Relaxed structures: Pm-3n Nb3Te(100) on Pnma Sb2S3(100)

3 cells of Nb3Te(100) on 2 of Sb2S3(100), with [011] along [010]; the film is strained by +3.3% and +0.7% in the plane and −0.8% along its normal. The learned potential PET-MAD placed the film on the substrate, for up to three pairs of terminations. DFT then relaxed up to 6 Å on each side of the interface, with the rest of the substrate held and the rest of the film rigid, and the same atoms of each slab alone.

The interface (45 Nb, 48 S, 32 Sb and 15 Te atoms), relaxed in r2SCAN+rVV10:
140
Lattice="-7.6777 0 0 -3.8389 -11.2201 0 0 0 48" pbc="T T F"
S -10.566 -9.139 6.602
S -6.727 -9.139 6.602
Sb -8.645 -10.792 7.292
Sb -4.806 -10.792 7.292
S -8.645 -6.275 7.343
S -4.806 -6.275 7.343
S -6.722 -1.448 8.419
S -2.883 -1.448 8.419
Sb -6.726 -7.391 8.53
Sb -2.887 -7.391 8.53
Sb -8.642 -3.622 9.28
Sb -4.803 -3.622 9.28
S -8.642 -9.914 9.562
S -4.803 -9.914 9.562
S -6.724 -4.971 10.314
S -2.885 -4.971 10.314
Sb -6.729 -0.419 10.655
Sb -2.89 -0.419 10.655
S -4.805 -2.197 11.331
S -0.966 -2.197 11.331
S -6.718 -7.751 12.333
S -2.879 -7.751 12.333
Sb -8.637 -5.997 12.985
Sb -4.799 -5.997 12.985
S -8.637 -10.539 13.257
S -4.799 -10.539 13.257
S -6.718 -4.241 14.105
S -2.879 -4.241 14.105
Sb -10.557 -9.272 14.35
Sb -6.718 -9.272 14.35
Sb -4.799 -1.948 15.006
Sb -0.96 -1.948 15.006
S -8.637 -6.979 15.251
S -4.799 -6.979 15.251
S -6.718 -0.681 16.099
S -2.879 -0.681 16.099
Sb -6.718 -5.224 16.371
Sb -2.879 -5.224 16.371
S -8.637 -3.47 17.023
S -4.799 -3.47 17.023
S -10.557 -9.08 18.054
S -6.718 -9.08 18.054
Sb -8.637 -10.834 18.707
Sb -4.799 -10.834 18.707
S -8.637 -6.291 18.978
S -4.799 -6.291 18.978
S -6.718 -1.369 19.827
S -2.879 -1.369 19.827
Sb -6.718 -7.558 20.072
Sb -2.879 -7.558 20.072
Sb -8.637 -3.662 20.728
Sb -4.799 -3.662 20.728
S -8.637 -9.851 20.972
S -4.799 -9.851 20.972
S -6.718 -4.929 21.821
S -2.879 -4.929 21.821
Sb -6.718 -0.387 22.093
Sb -2.879 -0.387 22.093
S -4.799 -2.14 22.745
S -0.96 -2.14 22.745
S -6.71 -7.44 23.927
S -2.872 -7.49 24.004
S -8.688 -10.493 24.656
S -4.837 -10.464 24.735
Sb -8.522 -5.774 24.712
Sb -4.642 -5.688 24.812
Sb -3.455 -2.046 25.609
Sb -10.572 -9.244 25.766
Sb -6.744 -9.133 25.774
Sb -6.245 -1.956 26.207
S -6.689 -4.521 26.28
S -3.056 -4.329 26.472
S -8.616 -7 26.841
S -4.907 -7.242 27.116
S -3.472 -0.702 27.851
Nb -6.717 -6.166 28.304
Sb -4.799 -4.139 28.691
S -7.169 -8.517 28.923
S -10.495 -10.105 28.982
S -7.987 -1.652 28.995
Nb -5.507 -1.366 29.075
Sb -8.782 -4.201 29.442
Nb -4.768 -8.362 29.48
Nb -2.511 -1.443 29.921
Te -2.437 -6.777 30.919
Nb -9.178 -9.55 30.984
Nb -5.205 -5.842 31.031
Nb -3.341 -3.764 31.046
Nb -7.373 -0.207 31.061
Te -6.244 -10.302 31.204
Nb -7.218 -7.564 31.152
Te -6.246 -3.026 31.244
Nb -4.404 -1.013 32.095
Nb -4.292 -8.531 32.229
Nb -8.131 -4.901 32.156
Te -2.291 -2.897 33.543
Te -10.052 -10.404 33.588
Nb -9.084 -7.587 33.59
Te -6.179 -6.644 33.635
Nb -3.31 -5.742 33.562
Nb -1.401 -0.101 33.624
Nb -7.222 -9.467 33.676
Nb -5.159 -3.823 33.669
Nb -7.174 -1.963 33.665
Nb -4.287 -1.064 34.839
Nb -4.273 -8.518 34.881
Nb -8.124 -4.787 34.859
Te -6.196 -10.394 36.18
Nb -9.066 -9.462 36.183
Nb -7.165 -7.586 36.181
Te -2.357 -6.654 36.18
Nb -5.227 -5.722 36.183
Nb -3.327 -3.846 36.181
Te -6.196 -2.914 36.18
Nb -1.388 -1.982 36.183
Nb -7.165 -0.106 36.181
Nb -4.276 -8.525 37.522
Nb -8.115 -4.785 37.522
Nb -4.276 -1.045 37.522
Te -10.037 -10.397 38.676
Te -6.198 -6.657 38.676
Te -2.359 -2.917 38.676
Nb -7.161 -9.466 38.813
Nb -9.071 -7.586 38.81
Nb -3.322 -5.726 38.813
Nb -5.232 -3.845 38.81
Nb -7.161 -1.986 38.813
Nb -1.394 -0.105 38.81
Nb -4.28 -8.53 40.196
Nb -8.118 -4.79 40.196
Nb -4.28 -1.05 40.196
Nb -9.116 -9.492 41.143
Nb -7.103 -7.557 41.148
Nb -5.278 -5.752 41.143
Nb -3.264 -3.817 41.148
Nb -1.439 -2.012 41.143
Nb -7.103 -0.077 41.148
Te -6.204 -10.402 41.529
Te -2.365 -6.662 41.529
Te -6.204 -2.922 41.529

The strained slab of Pm-3n Nb3Te(100) alone (45 Nb and 15 Te atoms), relaxed in r2SCAN+rVV10:
60
Lattice="-7.6777 0 0 -3.8389 -11.2201 0 0 0 25.6" pbc="T T F"
Nb -4.301 -8.396 7.031
Nb -8.374 -4.384 6.972
Nb -3.99 -1.307 6.991
Te -6.197 -10.358 7.914
Te -9.919 -6.619 7.917
Te -6.164 -2.876 7.966
Nb -10.994 -11.21 8.187
Nb -9.076 -9.43 8.235
Nb -7.058 -7.551 8.248
Nb -5.147 -5.769 8.18
Nb -3.277 -3.772 8.243
Nb -1.38 -1.963 8.248
Nb -4.233 -8.476 9.424
Nb -8.072 -4.745 9.387
Nb -4.257 -0.995 9.398
Te -10.002 -10.354 10.733
Nb -7.11 -9.422 10.659
Nb -9.043 -7.532 10.66
Te -6.148 -6.601 10.734
Nb -3.282 -5.69 10.669
Nb -5.192 -3.783 10.678
Nb -7.127 -1.953 10.673
Nb -1.363 -0.048 10.669
Te -2.318 -2.873 10.751
Nb -4.241 -8.477 12.01
Nb -8.079 -4.73 12.008
Nb -4.238 -1.01 12.008
Te -6.159 -10.35 13.284
Nb -9.028 -9.417 13.287
Nb -7.128 -7.542 13.285
Te -2.32 -6.61 13.284
Nb -5.19 -5.677 13.287
Nb -3.289 -3.802 13.285
Te -6.159 -2.87 13.284
Nb -1.351 -1.937 13.287
Nb -7.128 -0.062 13.285
Nb -4.239 -8.48 14.627
Nb -8.078 -4.74 14.627
Nb -4.239 -1 14.627
Te -9.999 -10.352 15.781
Te -6.161 -6.612 15.781
Te -2.322 -2.872 15.781
Nb -7.124 -9.421 15.917
Nb -9.034 -7.541 15.915
Nb -3.285 -5.681 15.917
Nb -5.195 -3.801 15.915
Nb -7.123 -1.941 15.917
Nb -1.356 -0.061 15.915
Nb -4.242 -8.486 17.3
Nb -8.081 -4.746 17.3
Nb -4.242 -1.006 17.3
Nb -9.079 -9.447 18.247
Nb -5.24 -5.707 18.247
Nb -1.401 -1.967 18.247
Nb -7.066 -7.512 18.252
Nb -3.227 -3.772 18.252
Nb -7.066 -0.032 18.252
Te -6.166 -10.357 18.633
Te -2.328 -6.617 18.633
Te -6.166 -2.877 18.633

The interface (45 Nb, 48 S, 32 Sb and 15 Te atoms), relaxed in r2SCAN+rVV10:
140
Lattice="-7.6777 0 0 -3.8389 -11.2201 0 0 0 50.4" pbc="T T F"
S -10.566 -9.139 7.398
S -6.727 -9.139 7.398
Sb -8.645 -10.792 8.088
Sb -4.806 -10.792 8.088
S -8.645 -6.275 8.139
S -4.806 -6.275 8.139
S -6.722 -1.448 9.215
S -2.883 -1.448 9.215
Sb -6.726 -7.391 9.326
Sb -2.887 -7.391 9.326
Sb -8.642 -3.622 10.076
Sb -4.803 -3.622 10.076
S -8.642 -9.914 10.358
S -4.803 -9.914 10.358
S -6.724 -4.971 11.11
S -2.885 -4.971 11.11
Sb -6.729 -0.419 11.451
Sb -2.89 -0.419 11.451
S -4.805 -2.197 12.126
S -0.966 -2.197 12.126
S -6.718 -7.751 13.128
S -2.879 -7.751 13.128
Sb -8.637 -5.997 13.781
Sb -4.799 -5.997 13.781
S -8.637 -10.539 14.053
S -4.799 -10.539 14.053
S -6.718 -4.241 14.901
S -2.879 -4.241 14.901
Sb -10.557 -9.272 15.146
Sb -6.718 -9.272 15.146
Sb -4.799 -1.948 15.802
Sb -0.96 -1.948 15.802
S -8.637 -6.979 16.047
S -4.799 -6.979 16.047
S -6.718 -0.681 16.895
S -2.879 -0.681 16.895
Sb -6.718 -5.224 17.167
Sb -2.879 -5.224 17.167
S -8.637 -3.47 17.819
S -4.799 -3.47 17.819
S -10.557 -9.08 18.85
S -6.718 -9.08 18.85
Sb -8.637 -10.834 19.503
Sb -4.799 -10.834 19.503
S -8.637 -6.291 19.774
S -4.799 -6.291 19.774
S -6.718 -1.369 20.623
S -2.879 -1.369 20.623
Sb -6.718 -7.558 20.868
Sb -2.879 -7.558 20.868
Sb -8.637 -3.662 21.523
Sb -4.799 -3.662 21.523
S -8.637 -9.851 21.768
S -4.799 -9.851 21.768
S -6.718 -4.929 22.617
S -2.879 -4.929 22.617
Sb -6.718 -0.387 22.889
Sb -2.879 -0.387 22.889
S -4.799 -2.14 23.541
S -0.96 -2.14 23.541
S -2.833 -7.909 24.367
S -6.765 -7.964 24.681
Sb -4.855 -5.926 25.173
Sb -8.436 -5.827 25.223
S -8.517 -10.872 25.829
S -4.79 -10.787 26.108
S -2.885 -4.224 26.17
S -6.643 -4.462 26.255
Sb -10.459 -8.832 26.546
Sb -6.677 -9.194 26.798
S -4.679 -7.202 27.334
S -8.681 -6.96 27.513
Sb -5.279 -1.306 27.593
Sb -2.756 -5.271 28.333
Sb -0.436 -0.571 28.35
S -8.182 -11.041 29.385
S -8.624 -3.765 29.416
S -3.453 -9.674 29.522
Sb -5.824 -5.135 29.489
S -4.006 -2.941 30.307
Nb -9.593 -10.309 31.461
Te -6.752 -9.348 31.522
Te -6.867 -1.903 31.538
Te -2.948 -5.951 31.55
Nb -7.797 -4.869 31.566
Nb -1.927 -2.917 31.573
Nb -3.791 -0.907 31.591
Nb -3.977 -8.633 31.653
Nb -5.814 -6.646 31.723
Nb -4.837 -3.853 32.508
Nb -8.699 -7.638 32.684
Nb -1.062 -0.103 32.696
Nb -7.73 -10.395 34.104
Te -10.59 -9.477 34.104
Nb -5.782 -8.55 34.134
Te -6.794 -5.723 34.145
Nb -1.963 -4.783 34.077
Nb -7.73 -2.933 34.095
Te -2.94 -2.002 34.117
Nb -5.761 -1.059 34.071
Nb -3.924 -6.616 34.159
Nb -8.698 -7.612 35.337
Nb -4.866 -3.856 35.294
Nb -1.001 -0.111 35.327
Nb -9.634 -10.394 36.675
Te -6.764 -9.463 36.677
Nb -3.895 -8.53 36.676
Nb -5.795 -6.654 36.675
Te -2.925 -5.723 36.677
Nb -7.734 -4.79 36.676
Nb -1.956 -2.914 36.675
Te -6.764 -1.983 36.677
Nb -3.895 -1.05 36.676
Nb -8.683 -7.59 37.978
Nb -4.844 -3.85 37.978
Nb -1.005 -0.11 37.978
Te -10.605 -9.46 39.227
Te -6.766 -5.719 39.227
Te -2.927 -1.979 39.227
Nb -7.725 -10.387 39.325
Nb -5.805 -8.531 39.325
Nb -3.886 -6.647 39.325
Nb -1.966 -4.791 39.325
Nb -7.725 -2.907 39.325
Nb -5.805 -1.051 39.325
Nb -8.682 -7.59 40.593
Nb -4.843 -3.85 40.593
Nb -1.004 -0.11 40.593
Nb -9.659 -10.355 41.773
Nb -3.868 -8.559 41.776
Nb -5.82 -6.615 41.773
Nb -7.707 -4.819 41.776
Nb -1.981 -2.875 41.773
Nb -3.868 -1.079 41.776
Te -6.764 -9.46 42.065
Te -2.925 -5.72 42.065
Te -6.764 -1.98 42.065
Nb -8.687 -7.591 43.003
Nb -4.849 -3.851 43.003
Nb -1.01 -0.111 43.003

The strained slab of Pm-3n Nb3Te(100) alone (45 Nb and 15 Te atoms), relaxed in r2SCAN+rVV10:
60
Lattice="-7.6777 0 0 -3.8389 -11.2201 0 0 0 25.6" pbc="T T F"
Te -6.778 -9.492 6.991
Te -2.939 -5.751 6.991
Te -6.778 -2.011 6.991
Nb -9.7 -10.389 7.356
Nb -3.858 -8.592 7.357
Nb -5.86 -6.649 7.356
Nb -7.697 -4.852 7.357
Nb -2.022 -2.909 7.356
Nb -3.859 -1.112 7.357
Nb -8.697 -7.621 8.294
Nb -4.858 -3.881 8.294
Nb -1.019 -0.141 8.294
Nb -7.741 -10.413 9.713
Nb -5.816 -8.568 9.713
Nb -3.902 -6.673 9.713
Nb -1.977 -4.828 9.713
Nb -7.741 -2.933 9.713
Nb -5.816 -1.088 9.713
Te -10.617 -9.491 9.797
Te -6.778 -5.75 9.797
Te -2.94 -2.01 9.797
Nb -8.698 -7.621 10.95
Nb -4.859 -3.881 10.95
Nb -1.02 -0.14 10.95
Nb -9.648 -10.422 12.31
Te -6.778 -9.491 12.311
Nb -3.909 -8.558 12.311
Nb -5.809 -6.682 12.31
Te -2.939 -5.751 12.311
Nb -7.748 -4.818 12.311
Nb -1.97 -2.942 12.31
Te -6.778 -2.011 12.311
Nb -3.909 -1.078 12.311
Nb -8.697 -7.619 13.613
Nb -4.858 -3.879 13.613
Nb -1.019 -0.139 13.613
Te -10.619 -9.488 14.861
Te -6.78 -5.748 14.861
Te -2.941 -2.008 14.861
Nb -7.738 -10.415 14.96
Nb -5.819 -8.559 14.959
Nb -3.899 -6.675 14.96
Nb -1.98 -4.819 14.959
Nb -7.738 -2.935 14.96
Nb -5.819 -1.079 14.959
Nb -8.696 -7.618 16.227
Nb -4.857 -3.878 16.227
Nb -1.018 -0.138 16.227
Nb -9.673 -10.383 17.407
Nb -3.881 -8.588 17.41
Nb -5.834 -6.644 17.407
Nb -7.72 -4.848 17.41
Nb -1.995 -2.903 17.407
Nb -3.881 -1.108 17.41
Te -6.778 -9.488 17.699
Te -2.939 -5.748 17.699
Te -6.778 -2.008 17.699
Nb -8.701 -7.62 18.638
Nb -4.862 -3.88 18.638
Nb -1.024 -0.14 18.638
